Relaxed structures from a DFT study of the Al-terminated θ-CuAl2(110) / 4 atomic planes of rock-salt TiN(001) / Al-terminated θ-CuAl2(110) junction

They can include metastable forms and reference structures, such as a clean host or a free molecule. Learned potentials proposed many of the starting structures, and made any amorphous part.

The stack (Al104Cu62N48Ti48), relaxed in r2SCAN under constraints:
262
Lattice="8.3926 0 0 -4.0501 12.3561 0 0 0 45" pbc="T T F"
Al 0.636 1.194 6.5
Al 4.862 3.665 6.5
Al 0.695 6.136 6.5
Al 4.92 8.607 6.5
Al 0.753 11.079 6.5
Cu 4.832 1.194 7.248
Cu 0.665 3.665 7.248
Cu 4.891 6.136 7.248
Cu 0.724 8.607 7.248
Cu -3.443 11.079 7.248
Cu 2.749 2.429 7.256
Cu -1.418 4.9 7.256
Cu 2.807 7.372 7.256
Cu -1.36 9.843 7.256
Cu 2.866 12.314 7.256
Al 6.945 2.429 8.004
Al 2.778 4.9 8.004
Al -1.389 7.372 8.004
Al 2.837 9.843 8.004
Al -1.331 12.314 8.004
Al 8.357 0.013 9.357
Al 1.308 2.375 9.357
Al 4.19 2.484 9.357
Al 5.533 4.846 9.357
Al 0.023 4.955 9.357
Al 1.366 7.317 9.357
Al 4.249 7.426 9.357
Al -2.801 9.788 9.357
Al 0.082 9.897 9.357
Al 1.425 12.26 9.357
Al 6.945 2.429 10.711
Al 2.778 4.9 10.711
Al -1.389 7.372 10.711
Al 2.837 9.843 10.711
Al -1.331 12.314 10.711
Cu 0.672 3.697 11.437
Cu -1.44 4.88 11.417
Cu 4.831 1.171 11.485
Cu 2.782 2.455 11.489
Cu 4.877 6.073 11.481
Cu 2.796 7.361 11.469
Cu 0.731 8.654 11.475
Cu -1.322 9.901 11.47
Cu -3.44 11.073 11.511
Cu 2.839 12.263 11.457
Al 0.622 1.207 11.841
Al 4.936 8.587 11.841
Al 0.661 6.152 12.021
Al 4.903 3.623 12.314
Al 0.759 11.102 12.399
Al -0.788 3.632 13.546
Al 2.09 3.713 13.546
Al 6.254 1.292 13.572
Al 3.53 6.197 13.598
Al 6.34 6.21 13.561
Al -0.662 8.535 13.583
Al 2.093 8.572 13.605
Al -1.882 11.12 13.637
Al 3.421 11.098 13.636
Al 3.547 1.327 13.665
Al 0.643 1.194 14.341
Al 4.967 8.68 14.361
Al 0.674 6.15 14.618
Al 4.887 3.768 15.105
Al 0.763 10.995 15.175
Cu 0.674 3.383 15.61
Cu -1.4 4.958 15.632
Cu 2.787 4.966 15.608
Cu -3.426 11.141 15.647
Cu 2.722 0.161 15.727
Cu 6.946 0.161 15.732
Cu 4.911 6.451 15.737
Cu -1.384 9.701 15.73
Cu 2.89 9.699 15.717
Cu 0.736 8.453 15.79
Al 4.845 1.023 16.541
Al 2.782 2.728 16.583
Al 6.946 2.722 16.586
Al -1.293 7.239 16.612
Al 2.739 7.243 16.607
Al 0.648 0.957 16.84
Cu 0.712 5.477 16.853
Al 4.94 9.003 16.866
N 4.839 0.891 18.625
N 2.761 2.971 18.596
N 6.965 2.962 18.586
N -1.375 7.127 18.648
N 0.645 0.91 18.728
Ti 0.676 3.036 18.734
Ti 4.856 3.012 18.736
N 4.886 5.023 18.72
Ti -1.447 5.052 18.684
Ti 2.831 5.056 18.69
N 2.813 7.127 18.659
N 4.938 9.145 18.75
Ti 2.794 0.841 18.768
Ti 6.883 0.836 18.759
N 0.693 5.069 18.759
Ti 4.903 7.025 18.764
Ti 0.73 7.175 18.811
Ti -1.276 9.213 18.792
N 0.744 9.188 18.787
Ti 2.764 9.21 18.801
Ti -3.425 11.196 18.788
N -1.331 11.209 18.786
Ti 0.762 11.187 18.818
N 2.864 11.203 18.795
Ti 0.637 0.914 20.822
N 2.743 0.923 20.848
Ti 4.845 0.915 20.818
N 0.668 2.981 20.798
Ti 2.752 2.984 20.775
N 4.863 2.97 20.789
Ti 6.975 2.979 20.773
N -1.407 5.04 20.773
N 2.79 5.042 20.798
Ti 0.688 5.051 20.835
Ti -1.39 7.098 20.818
Ti 2.824 7.092 20.823
N 4.912 7.098 20.846
Ti 4.94 9.157 20.835
N 6.937 0.921 20.85
Ti 4.893 5.035 20.852
N 0.719 7.108 20.861
N -1.359 9.158 20.871
Ti 0.742 9.171 20.918
N 2.844 9.157 20.865
N -3.43 11.215 20.879
Ti -1.352 11.221 20.91
N 0.766 11.223 20.878
Ti 2.885 11.221 20.915
Ti 0.687 2.978 22.922
Ti 4.842 2.978 22.917
Ti -1.406 5.028 22.913
N 0.642 0.92 22.983
Ti 2.748 0.928 23.01
N 4.841 0.922 22.982
Ti 6.933 0.927 23.014
N 2.766 2.984 22.953
N 6.962 2.976 22.954
N 0.694 5.041 22.961
Ti 2.788 5.042 22.997
N 4.884 5.042 22.966
N -1.383 7.091 22.97
Ti 0.725 7.101 23.013
N 2.816 7.101 22.986
Ti 4.903 7.107 23.008
Ti -1.353 9.148 22.997
Ti 2.835 9.163 22.979
N 4.938 9.157 23.034
N -1.333 11.218 23.034
N 2.865 11.229 23.043
N 0.742 9.159 23.059
Ti -3.417 11.215 23.057
Ti 0.753 11.22 23.059
N 0.666 2.991 25.046
Ti 2.76 3.002 25.044
N 4.864 2.996 25.037
Ti 6.966 3.012 25.014
N -1.409 5.011 25.045
Ti 0.611 4.986 25.04
Ti 4.963 4.989 25.03
Ti -1.394 7.024 25.021
N 2.741 0.933 25.104
Ti 0.592 1.001 25.063
Ti 4.895 1.007 25.072
N 2.79 5.054 25.082
Ti 2.825 7.174 25.068
N -1.358 9.13 25.073
Ti 0.782 9.146 25.148
Ti 4.897 9.143 25.142
N 2.842 9.176 25.112
Ti -1.341 11.163 25.098
Ti 2.872 11.187 25.096
N 6.939 0.952 25.206
N 0.71 7.072 25.184
N 4.915 7.073 25.173
N -3.425 11.228 25.236
N 0.763 11.237 25.246
Al 2.738 0.886 26.992
Al 2.788 5.196 26.966
Cu -1.377 8.721 26.98
Al 0.629 6.96 27.22
Al 4.989 6.956 27.224
Al -3.447 11.472 27.25
Al 0.782 11.477 27.246
Al 6.932 0.821 27.287
Cu -1.402 5.746 28.042
Cu 0.662 1.682 28.104
Cu 4.832 1.682 28.099
Cu 0.719 4.498 28.102
Cu 4.838 4.5 28.116
Cu 2.817 7.748 28.095
Cu 2.761 3.057 28.185
Cu 0.735 9.241 28.2
Cu 4.94 9.233 28.224
Cu -1.339 10.816 28.221
Al 6.964 3.203 28.657
Al 2.841 10.43 28.728
Al -1.34 8.049 29.215
Al 2.739 0.648 29.491
Al 2.758 5.518 29.472
Al -0.163 0.515 30.167
Al 1.216 3.078 30.195
Al 4.306 3.1 30.196
Al 5.634 5.627 30.227
Al -0.004 5.663 30.25
Al 4.197 8.002 30.234
Al 5.521 0.549 30.261
Al 1.387 7.988 30.271
Al -2.755 10.486 30.286
Al 0.121 10.566 30.287
Al 6.967 3.095 31.433
Al 2.823 10.574 31.519
Al -1.328 8.044 31.811
Al 2.761 0.633 31.992
Al 2.789 5.609 31.992
Cu 6.945 0.67 32.348
Cu 2.773 3.124 32.322
Cu -3.449 11.742 32.343
Cu 4.886 1.934 32.375
Cu 0.655 4.295 32.363
Cu -1.398 5.543 32.357
Cu 4.93 6.835 32.364
Cu 2.849 8.124 32.351
Cu 0.773 9.316 32.416
Cu -1.339 10.5 32.395
Al 0.664 1.883 33.122
Al 4.889 4.354 33.122
Al 0.722 6.825 33.122
Al 4.948 9.296 33.122
Al 0.781 11.767 33.122
Al 3.419 1.828 34.476
Al 6.301 1.937 34.476
Al -0.748 4.299 34.476
Al 2.134 4.408 34.476
Al 3.477 6.771 34.476
Al -2.033 6.879 34.476
Al -0.69 9.242 34.476
Al 2.192 9.351 34.476
Al 3.536 11.713 34.476
Al -1.975 11.822 34.476
Al 0.664 1.883 35.829
Al 4.889 4.354 35.829
Al 0.722 6.825 35.829
Al 4.948 9.296 35.829
Al 0.781 11.767 35.829
Cu 6.943 0.647 36.585
Cu 4.86 1.883 36.577
Cu 2.776 3.118 36.585
Cu 0.693 4.354 36.577
Cu -1.391 5.589 36.585
Cu 4.918 6.825 36.577
Cu 2.835 8.061 36.585
Cu 0.751 9.296 36.577
Cu -1.332 10.532 36.585
Cu -3.416 11.767 36.577
Al 2.747 0.647 37.333
Al 6.973 3.118 37.333
Al 2.806 5.589 37.333
Al -1.361 8.061 37.333
Al 2.864 10.532 37.333

The stack (Al104Cu62N48Ti48), relaxed in r2SCAN under constraints:
262
Lattice="8.3926 0 0 -4.0501 12.3561 0 0 0 45" pbc="T T F"
Al 4.831 1.494 6.5
Al 0.664 3.965 6.5
Al 4.89 6.436 6.5
Al 0.723 8.907 6.5
Al -3.444 11.379 6.5
Cu 0.635 1.494 7.248
Cu 4.861 3.965 7.248
Cu 0.694 6.436 7.248
Cu 4.919 8.907 7.248
Cu 0.752 11.379 7.248
Cu 2.719 0.258 7.256
Cu 6.944 2.729 7.256
Cu 2.777 5.201 7.256
Cu -1.39 7.672 7.256
Cu 2.836 10.143 7.256
Al 6.915 0.258 8.004
Al 2.748 2.729 8.004
Al -1.419 5.201 8.004
Al 2.806 7.672 8.004
Al -1.361 10.143 8.004
Al 1.277 0.204 9.357
Al 4.16 0.313 9.357
Al 5.503 2.675 9.357
Al -0.007 2.784 9.357
Al 1.336 5.146 9.357
Al 4.218 5.255 9.357
Al 5.561 7.617 9.357
Al 0.051 7.726 9.357
Al 1.394 10.088 9.357
Al 4.277 10.197 9.357
Al 6.915 0.258 10.711
Al 2.748 2.729 10.711
Al -1.419 5.201 10.711
Al 2.806 7.672 10.711
Al -1.361 10.143 10.711
Cu 2.795 5.217 11.416
Cu 0.689 6.41 11.438
Cu 2.692 0.206 11.455
Cu 0.625 1.444 11.479
Cu 6.951 2.738 11.474
Cu 4.875 4.032 11.479
Cu -1.427 7.641 11.482
Cu 4.917 8.927 11.48
Cu 2.872 10.198 11.473
Cu 0.756 11.379 11.511
Al 0.73 8.891 11.828
Al 4.811 1.512 11.851
Al 0.692 3.949 12.017
Al 4.848 6.475 12.314
Al -3.431 11.372 12.392
Al 2.148 6.493 13.542
Al 2.046 1.586 13.566
Al 7.716 1.598 13.641
Al 3.418 3.92 13.571
Al 6.251 3.95 13.593
Al -0.699 6.433 13.552
Al -2.126 8.846 13.619
Al 3.536 8.816 13.595
Al -0.793 11.374 13.636
Al 2.303 11.392 13.639
Al 0.755 8.976 14.334
Al 4.811 1.477 14.363
Al 0.693 3.954 14.629
Al 4.868 6.294 15.081
Al -3.441 11.221 15.151
Cu -1.387 5.177 15.602
Cu 2.737 5.175 15.632
Cu 0.7 6.803 15.629
Cu 0.755 11.35 15.648
Cu 2.743 0.427 15.716
Cu 6.902 0.426 15.706
Cu 4.857 3.692 15.731
Cu -1.318 9.947 15.73
Cu 2.801 9.953 15.743
Cu 4.921 8.709 15.843
Al 0.637 1.147 16.607
Al 2.686 2.939 16.623
Al 7.018 2.938 16.608
Al -1.458 7.455 16.568
Al 2.873 7.456 16.576
Al 4.832 1.143 16.848
Cu 0.658 4.702 16.854
Al 0.729 9.177 16.856
N 0.632 0.964 18.643
N -1.396 7.199 18.602
N 2.811 7.204 18.593
N 4.83 1.004 18.731
N 2.759 3.042 18.65
N 6.946 3.046 18.661
Ti -1.468 5.134 18.704
Ti 2.833 5.137 18.698
N 4.88 5.155 18.738
Ti 0.693 7.127 18.743
N 0.73 9.232 18.745
Ti 2.691 0.927 18.763
Ti 6.964 0.933 18.775
Ti 0.639 3.027 18.807
Ti 4.87 3.136 18.759
N 0.68 5.105 18.763
Ti 4.914 7.19 18.761
Ti -1.453 9.292 18.798
Ti 2.919 9.295 18.791
N 4.929 9.256 18.794
Ti -3.443 11.278 18.812
N -1.344 11.285 18.787
Ti 0.758 11.294 18.791
N 2.856 11.292 18.785
Ti 0.638 0.995 20.821
Ti 4.824 0.999 20.821
N 0.657 3.053 20.839
Ti 2.764 3.063 20.804
N 4.854 3.065 20.821
Ti 6.943 3.068 20.816
N -1.418 5.125 20.813
N 2.782 5.123 20.787
Ti -1.378 7.173 20.801
N 0.706 7.178 20.843
Ti 2.791 7.177 20.795
N 4.905 7.186 20.845
Ti 0.733 9.233 20.835
N 2.733 1 20.854
N 6.927 1.002 20.854
Ti 0.693 5.119 20.851
Ti 4.87 5.134 20.87
N -1.366 9.232 20.87
N 2.828 9.234 20.857
Ti 4.925 9.235 20.916
N -3.441 11.296 20.867
Ti -1.321 11.295 20.905
N 0.756 11.295 20.87
Ti 2.834 11.299 20.905
Ti 0.637 3.063 22.938
Ti 4.875 3.059 22.938
Ti 2.784 5.123 22.927
N 0.634 1.002 22.989
Ti 2.728 1.006 23.022
N 4.832 1 22.989
Ti 6.934 1.003 23.022
N 2.757 3.062 22.976
N 6.952 3.063 22.974
Ti -1.417 5.125 23.008
N 0.682 5.126 22.974
N 4.88 5.124 22.987
N -1.39 7.18 23.001
Ti 0.694 7.185 23.043
N 2.804 7.172 22.998
Ti 4.917 7.181 23.048
Ti -1.377 9.239 22.992
N 0.734 9.233 23.031
Ti 2.839 9.224 22.973
Ti -3.448 11.295 23.039
N -1.341 11.304 23.004
Ti 0.766 11.29 23.027
N 2.854 11.293 23.022
N 4.926 9.235 23.056
Ti 2.759 3.08 25.031
Ti 0.769 5.066 25.045
N 2.78 5.101 25.049
Ti -1.323 11.33 25.036
N 6.929 0.998 25.112
Ti 0.675 1.074 25.08
Ti 4.795 1.068 25.069
N 0.66 3.072 25.056
N 4.853 3.066 25.058
Ti 6.951 3.064 25.053
N -1.414 5.126 25.099
Ti 4.789 5.063 25.052
Ti -1.376 7.23 25.101
Ti 2.794 7.167 25.083
Ti 0.783 9.224 25.139
N 2.828 9.203 25.106
Ti 4.875 9.221 25.145
N -1.364 9.252 25.08
Ti 2.839 11.222 25.085
N 2.734 1.038 25.2
N 0.712 7.159 25.242
N -3.443 11.316 25.193
N 0.763 11.312 25.183
N 4.897 7.154 25.25
Al 6.927 0.859 26.996
Al -1.413 5.181 26.988
Cu -1.342 9.657 26.99
Al 2.729 0.855 27.237
Al -3.37 11.419 27.221
Al 0.69 11.42 27.235
Al 0.774 6.903 27.275
Al 4.835 6.901 27.267
Cu 2.787 5.649 28.001
Cu 0.623 1.574 28.129
Cu 4.857 1.576 28.137
Cu 0.633 4.411 28.115
Cu 4.907 4.405 28.101
Cu 2.851 10.666 28.113
Cu 6.953 3.007 28.196
Cu -1.385 7.555 28.215
Cu 0.702 9.181 28.242
Cu 4.971 9.182 28.212
Al 2.756 3.138 28.692
Al 2.841 8.064 28.763
Al -1.379 10.402 29.216
Al 6.941 0.524 29.48
Al -1.443 5.382 29.51
Al 4.04 0.403 30.202
Al 0.107 2.982 30.209
Al 5.404 2.965 30.204
Al 1.44 5.511 30.225
Al 4.17 5.541 30.249
Al 1.317 0.414 30.279
Al 0.014 7.925 30.292
Al 5.559 7.864 30.302
Al 1.457 10.408 30.251
Al 4.288 10.436 30.273
Al 2.746 2.985 31.452
Al 2.86 7.882 31.53
Al -1.378 10.408 31.828
Al 6.947 0.489 31.992
Al -1.415 5.466 32.016
Cu 6.951 2.979 32.333
Cu 2.74 0.557 32.366
Cu 0.673 1.795 32.39
Cu 4.835 4.159 32.371
Cu 2.79 5.43 32.365
Cu 0.742 6.716 32.362
Cu -1.374 7.947 32.406
Cu 4.912 9.14 32.428
Cu 2.833 10.325 32.365
Cu 0.757 11.62 32.371
Al 4.842 1.743 33.134
Al 0.675 4.214 33.134
Al 4.901 6.685 33.134
Al 0.734 9.156 33.134
Al -3.433 11.628 33.134
Al 7.597 1.688 34.487
Al 2.087 1.797 34.487
Al 3.43 4.16 34.487
Al 6.313 4.268 34.487
Al -0.737 6.631 34.487
Al 2.146 6.74 34.487
Al 3.489 9.102 34.487
Al -2.021 9.211 34.487
Al -0.678 11.573 34.487
Al 2.204 11.682 34.487
Al 4.842 1.743 35.841
Al 0.675 4.214 35.841
Al 4.901 6.685 35.841
Al 0.734 9.156 35.841
Al -3.433 11.628 35.841
Cu 2.729 0.507 36.597
Cu 0.646 1.743 36.589
Cu 6.955 2.978 36.597
Cu 4.871 4.214 36.589
Cu 2.788 5.45 36.597
Cu 0.704 6.685 36.589
Cu -1.379 7.921 36.597
Cu 4.93 9.156 36.589
Cu 2.846 10.392 36.597
Cu 0.763 11.628 36.589
Al 6.926 0.507 37.345
Al 2.759 2.978 37.345
Al -1.408 5.45 37.345
Al 2.817 7.921 37.345
Al -1.35 10.392 37.345

The stack (Al104Cu62N48Ti48), relaxed in r2SCAN under constraints:
262
Lattice="8.3926 0 0 -4.0501 12.3561 0 0 0 45" pbc="T T F"
Al 3.543 1.291 6.5
Al -0.624 3.762 6.5
Al 3.602 6.233 6.5
Al -0.565 8.704 6.5
Al 3.66 11.176 6.5
Cu 7.74 1.291 7.248
Cu 3.573 3.762 7.248
Cu -0.594 6.233 7.248
Cu 3.631 8.704 7.248
Cu -0.536 11.176 7.248
Cu 1.431 0.055 7.256
Cu 5.656 2.526 7.256
Cu 1.489 4.998 7.256
Cu 5.715 7.469 7.256
Cu 1.548 9.94 7.256
Al 5.627 0.055 8.004
Al 1.46 2.526 8.004
Al 5.685 4.998 8.004
Al 1.518 7.469 8.004
Al -2.649 9.94 8.004
Al 8.382 0.001 9.357
Al 2.872 0.11 9.357
Al 4.215 2.472 9.357
Al 7.097 2.581 9.357
Al 0.048 4.943 9.357
Al 2.93 5.052 9.357
Al 4.273 7.414 9.357
Al -1.237 7.523 9.357
Al 0.106 9.885 9.357
Al 2.989 9.994 9.357
Al 5.627 0.055 10.711
Al 1.46 2.526 10.711
Al 5.685 4.998 10.711
Al 1.518 7.469 10.711
Al -2.649 9.94 10.711
Cu 5.736 7.487 11.418
Cu 3.624 8.671 11.437
Cu 1.458 0.108 11.456
Cu 7.736 1.296 11.511
Cu 5.617 2.468 11.47
Cu 3.565 3.717 11.477
Cu 1.501 5.009 11.47
Cu -0.58 6.297 11.481
Cu 1.515 9.914 11.489
Cu -0.534 11.199 11.484
Al -0.64 3.782 11.836
Al 3.675 11.161 11.834
Al 3.635 6.217 12.031
Al -0.607 8.746 12.313
Al 3.537 1.269 12.4
Al 2.211 8.659 13.545
Al 5.083 8.739 13.545
Al 0.881 1.278 13.636
Al 6.177 1.256 13.637
Al 2.209 3.806 13.61
Al 4.96 3.839 13.584
Al 0.768 6.178 13.599
Al 6.35 6.163 13.564
Al -1.959 11.077 13.568
Al 0.75 11.043 13.662
Al 3.652 11.184 14.333
Al -0.668 3.692 14.354
Al 3.622 6.223 14.632
Al -0.59 8.604 15.106
Al 3.534 1.379 15.173
Cu 7.724 1.24 15.645
Cu 1.51 7.41 15.606
Cu 5.697 7.417 15.632
Cu 3.622 8.995 15.61
Cu 1.408 2.68 15.72
Cu 5.683 2.678 15.733
Cu -0.614 5.92 15.739
Cu -2.65 12.211 15.724
Cu 1.577 12.209 15.719
Cu 3.562 3.918 15.802
Al -0.548 11.345 16.53
Al 1.564 5.147 16.614
Al 5.588 5.151 16.622
Al -2.649 9.648 16.588
Al 1.515 9.639 16.589
Al 3.649 11.415 16.829
Al -0.641 3.395 16.861
Cu 3.585 6.915 16.866
N -2.667 9.415 18.592
N 1.536 9.408 18.6
N -0.541 11.488 18.609
N -0.639 3.246 18.747
N 1.484 5.263 18.672
N 5.675 5.261 18.666
Ti 1.468 7.329 18.733
Ti 5.744 7.332 18.719
N -0.59 7.358 18.739
Ti 3.626 9.342 18.732
Ti -0.564 9.365 18.736
Ti -2.584 11.537 18.743
N 3.654 11.468 18.712
N 1.437 1.184 18.761
Ti 3.527 1.204 18.798
N 5.629 1.179 18.76
Ti 7.738 1.193 18.776
Ti 1.535 3.185 18.78
N 3.556 3.204 18.789
Ti 5.573 3.177 18.768
Ti 3.568 5.212 18.823
Ti -0.605 5.359 18.777
N 3.605 7.314 18.778
Ti 1.503 11.536 18.755
N 3.532 1.163 20.831
N 7.729 1.172 20.832
Ti -0.65 3.237 20.836
Ti 1.476 5.285 20.839
Ti 5.685 5.284 20.838
N 1.508 7.342 20.824
N 5.703 7.344 20.811
Ti -2.68 9.404 20.78
N -0.567 9.41 20.813
Ti 1.548 9.396 20.779
N 3.63 9.399 20.821
N -2.639 11.46 20.828
Ti -0.547 11.458 20.797
N 1.556 11.46 20.807
Ti 3.659 11.461 20.799
Ti 1.412 1.17 20.883
Ti 5.654 1.172 20.878
N 1.456 3.23 20.865
Ti 3.567 3.224 20.919
N 5.657 3.231 20.867
N -0.615 5.29 20.87
N 3.58 5.28 20.882
Ti -0.6 7.35 20.876
Ti 3.615 7.335 20.858
Ti 7.75 1.164 22.948
N 1.532 9.41 22.949
Ti 1.545 11.466 22.911
N 1.434 1.162 22.998
Ti 3.508 1.161 22.953
N 5.63 1.171 23
N -0.642 3.23 23.003
Ti 1.453 3.229 23.031
N 3.556 3.23 23.023
Ti 5.659 3.232 23.032
N 1.482 5.291 23.01
N 5.679 5.28 23.017
N -0.591 7.347 23.02
N 3.604 7.348 23.007
Ti 5.713 7.34 22.954
Ti 1.498 7.355 22.973
N -2.665 9.4 22.961
Ti -0.572 9.406 22.993
Ti 3.636 9.405 22.992
Ti -2.631 11.453 22.995
N -0.545 11.459 22.964
N 3.656 11.46 22.966
Ti -0.6 5.286 23.051
Ti 3.564 5.294 23.051
Ti 5.634 1.131 25.033
Ti 1.544 9.479 25.008
N 1.556 11.486 25.042
Ti 1.424 1.141 25.055
N 3.533 1.155 25.07
N 7.725 1.15 25.07
Ti -0.697 3.153 25.087
N 1.458 3.222 25.118
Ti 3.609 3.154 25.075
Ti 1.485 5.349 25.099
Ti 5.676 5.325 25.094
N 5.702 7.332 25.092
Ti -0.632 7.358 25.112
N 1.507 7.376 25.053
Ti 3.644 7.361 25.098
Ti -2.676 9.331 25.054
N -2.642 11.444 25.083
Ti -0.461 11.513 25.062
Ti 3.577 11.505 25.051
N 5.653 3.202 25.221
N -0.613 5.275 25.239
N 3.576 5.283 25.23
N -0.563 9.429 25.165
N 3.628 9.427 25.159
Al 1.464 3.275 27.002
Cu 1.528 7.777 26.965
Al -2.639 11.296 26.969
Al -0.632 5.041 27.243
Al 3.598 5.05 27.241
Al -0.476 9.539 27.209
Al 3.55 9.542 27.216
Al 5.661 3.344 27.301
Cu 1.551 10.769 28.029
Cu -0.63 2.477 28.107
Cu 3.536 2.478 28.111
Cu -2.666 8.768 28.092
Cu -0.57 12.01 28.099
Cu 3.705 12.009 28.112
Cu 1.439 1.093 28.186
Cu 1.491 5.694 28.22
Cu -0.584 7.272 28.199
Cu 3.602 7.279 28.225
Al 5.629 0.953 28.657
Al 5.702 6.085 28.726
Al 1.49 8.464 29.201
Al 1.462 3.505 29.498
Al -2.611 10.995 29.476
Al -0.107 1.052 30.195
Al 2.988 1.075 30.194
Al 4.366 3.642 30.168
Al 4.348 8.508 30.233
Al 0.155 10.848 30.247
Al 2.907 10.88 30.221
Al 7.075 3.608 30.264
Al 0.032 5.948 30.285
Al 2.906 6.026 30.285
Al -1.235 8.524 30.268
Al 5.63 1.06 31.431
Al 5.726 5.938 31.518
Al 1.485 8.466 31.801
Al 1.445 3.521 31.997
Al -2.632 10.9 31.994
Cu 1.432 1.031 32.321
Cu 5.652 3.485 32.347
Cu 3.603 4.77 32.342
Cu -0.682 2.22 32.375
Cu 1.494 6.012 32.394
Cu -0.617 7.196 32.414
Cu -2.694 8.386 32.35
Cu 3.617 9.676 32.362
Cu 1.553 10.967 32.355
Cu -0.499 12.215 32.362
Al 3.542 2.272 33.121
Al -0.625 4.743 33.121
Al 3.601 7.214 33.121
Al -0.566 9.686 33.121
Al 3.659 12.157 33.121
Al 6.297 2.218 34.474
Al 0.787 2.326 34.474
Al 2.13 4.689 34.474
Al 5.013 4.797 34.474
Al -2.037 7.16 34.474
Al 0.846 7.269 34.474
Al 2.189 9.631 34.474
Al 5.071 9.74 34.474
Al -1.978 12.102 34.474
Al 0.904 12.211 34.474
Al 3.542 2.272 35.828
Al -0.625 4.743 35.828
Al 3.601 7.214 35.828
Al -0.566 9.686 35.828
Al 3.659 12.157 35.828
Cu 1.429 1.036 36.584
Cu -0.654 2.272 36.576
Cu 5.655 3.508 36.584
Cu 3.571 4.743 36.576
Cu 1.488 5.979 36.584
Cu -0.596 7.214 36.576
Cu -2.679 8.45 36.584
Cu 3.63 9.686 36.576
Cu 1.546 10.921 36.584
Cu -0.537 12.157 36.576
Al 5.626 1.036 37.332
Al 1.459 3.508 37.332
Al 5.684 5.979 37.332
Al 1.517 8.45 37.332
Al -2.65 10.921 37.332
